Relaxed crystal structures

MoCrB4 (R3m), relaxed in r2SCAN:
{"group": "R3m", "cell": {"a": 2.965, "c": 19.969}, "sites": [["Mo", "3a", 0, 0, 0.0793], ["Cr", "3a", 0, 0, 0.93], ["B", "3a", 0, 0, 0.3313], ["B", "3a", 0, 0, 0.6663], ["B", "3a", 0, 0, 0.1902], ["B", "3a", 0, 0, 0.8257]]}

K2MoCrAs2 (P-6), relaxed in r2SCAN:
{"group": "P-6", "cell": {"a": 11.376, "c": 4.493}, "sites": [["Mo", "3j", 0.1171, 0.9772, 0], ["As", "3j", 0.2933, 0.2494, 0], ["K", "3j", 0.4722, 0.1068, 0], ["Cr", "3k", 0.1727, 0.1446, 0.5], ["As", "3k", 0.2313, 0.9591, 0.5], ["K", "3k", 0.3566, 0.4826, 0.5]]}

VMo2MnB8 (R3m), relaxed in r2SCAN:
{"group": "R3m", "cell": {"a": 2.999, "c": 38.917}, "sites": [["Mn", "3a", 0, 0, 0.0384], ["V", "3a", 0, 0, 0.9612], ["Mo", "3a", 0, 0, 0.1176], ["Mo", "3a", 0, 0, 0.882], ["B", "3a", 0, 0, 0.1744], ["B", "3a", 0, 0, 0.8251], ["B", "3a", 0, 0, 0.3333], ["B", "3a", 0, 0, 0.6667], ["B", "3a", 0, 0, 0.4099], ["B", "3a", 0, 0, 0.7439], ["B", "3a", 0, 0, 0.2555], ["B", "3a", 0, 0, 0.5896]]}

VMo2MnB8 (R3m), relaxed in PBEsol:
{"group": "R3m", "cell": {"a": 2.99, "c": 38.361}, "sites": [["Mn", "3a", 0, 0, 0.0373], ["V", "3a", 0, 0, 0.9611], ["Mo", "3a", 0, 0, 0.1157], ["Mo", "3a", 0, 0, 0.8813], ["B", "3a", 0, 0, 0.1734], ["B", "3a", 0, 0, 0.8237], ["B", "3a", 0, 0, 0.3333], ["B", "3a", 0, 0, 0.6665], ["B", "3a", 0, 0, 0.4078], ["B", "3a", 0, 0, 0.7419], ["B", "3a", 0, 0, 0.2551], ["B", "3a", 0, 0, 0.5891]]}

MoCrB4 (R-3m), relaxed in r2SCAN:
{"group": "R-3m", "cell": {"a": 2.998, "c": 39.363}, "sites": [["Cr", "6c", 0, 0, 0.0391], ["Mo", "6c", 0, 0, 0.1185], ["B", "6c", 0, 0, 0.1745], ["B", "6c", 0, 0, 0.3334], ["B", "6c", 0, 0, 0.4107], ["B", "6c", 0, 0, 0.2554]]}

Mo2CrB6 (R-3m), relaxed in r2SCAN:
{"group": "R-3m", "cell": {"a": 3.002, "c": 30.156}, "sites": [["Cr", "3a", 0, 0, 0], ["Mo", "6c", 0, 0, 0.1038], ["B", "6c", 0, 0, 0.1769], ["B", "6c", 0, 0, 0.3836], ["B", "6c", 0, 0, 0.2824]]}

Mo2FeAl8 (C2/m), relaxed in r2SCAN:
{"group": "C2/m", "cell": {"a": 9.083, "b": 3.578, "c": 10.128, "beta": 102.14}, "sites": [["Fe", "2a", 0, 0, 0], ["Mo", "4i", 0.9008, 0, 0.3411], ["Al", "4i", 0.7245, 0, 0.0891], ["Al", "4i", 0.1826, 0, 0.2794], ["Al", "4i", 0.6304, 0, 0.4587], ["Al", "4i", 0.4565, 0, 0.1737]]}

MoCrB4 (P3m1), relaxed in r2SCAN:
{"group": "P3m1", "cell": {"a": 2.956, "c": 13.634}, "sites": [["Cr", "1a", 0, 0, 0], ["Cr", "1a", 0, 0, 0.7837], ["Mo", "1a", 0, 0, 0.2323], ["Mo", "1b", "1/3", "2/3", 0.5131], ["B", "1b", "1/3", "2/3", 0.1135], ["B", "1c", "2/3", "1/3", 0.112], ["B", "1b", "1/3", "2/3", 0.3501], ["B", "1a", 0, 0, 0.3951], ["B", "1a", 0, 0, 0.6298], ["B", "1b", "1/3", "2/3", 0.6752], ["B", "1b", "1/3", "2/3", 0.8873], ["B", "1c", "2/3", "1/3", 0.8874]]}

MoCrB4 (P3m1), relaxed in r2SCAN:
{"group": "P3m1", "cell": {"a": 2.985, "c": 19.822}, "sites": [["Cr", "1a", 0, 0, 0], ["Cr", "1b", "1/3", "2/3", 0.5092], ["Cr", "1b", "1/3", "2/3", 0.6565], ["Mo", "1a", 0, 0, 0.1587], ["Mo", "1a", 0, 0, 0.8412], ["Mo", "1b", "1/3", "2/3", 0.3501], ["B", "1b", "1/3", "2/3", 0.0778], ["B", "1c", "2/3", "1/3", 0.0768], ["B", "1b", "1/3", "2/3", 0.2389], ["B", "1a", 0, 0, 0.27], ["B", "1a", 0, 0, 0.4311], ["B", "1c", "2/3", "1/3", 0.4322], ["B", "1a", 0, 0, 0.5859], ["B", "1c", "2/3", "1/3", 0.5859], ["B", "1a", 0, 0, 0.7302], ["B", "1b", "1/3", "2/3", 0.7612], ["B", "1b", "1/3", "2/3", 0.9221], ["B", "1c", "2/3", "1/3", 0.9232]]}

MoCrAl4 (Pmmm), relaxed in r2SCAN:
{"group": "Pmmm", "cell": {"a": 2.86, "b": 3.666, "c": 8.603}, "sites": [["Mo", "1a", 0, 0, 0], ["Cr", "1h", 0.5, 0.5, 0.5], ["Al", "2q", 0, 0, 0.3349], ["Al", "2t", 0.5, 0.5, 0.1643]]}

MoCrAl4 (Pmmm), no spin, relaxed in r2SCAN:
{"group": "Pmmm", "cell": {"a": 2.815, "b": 3.571, "c": 8.553}, "sites": [["Mo", "1a", 0, 0, 0], ["Cr", "1h", 0.5, 0.5, 0.5], ["Al", "2q", 0, 0, 0.3451], ["Al", "2t", 0.5, 0.5, 0.1709]]}
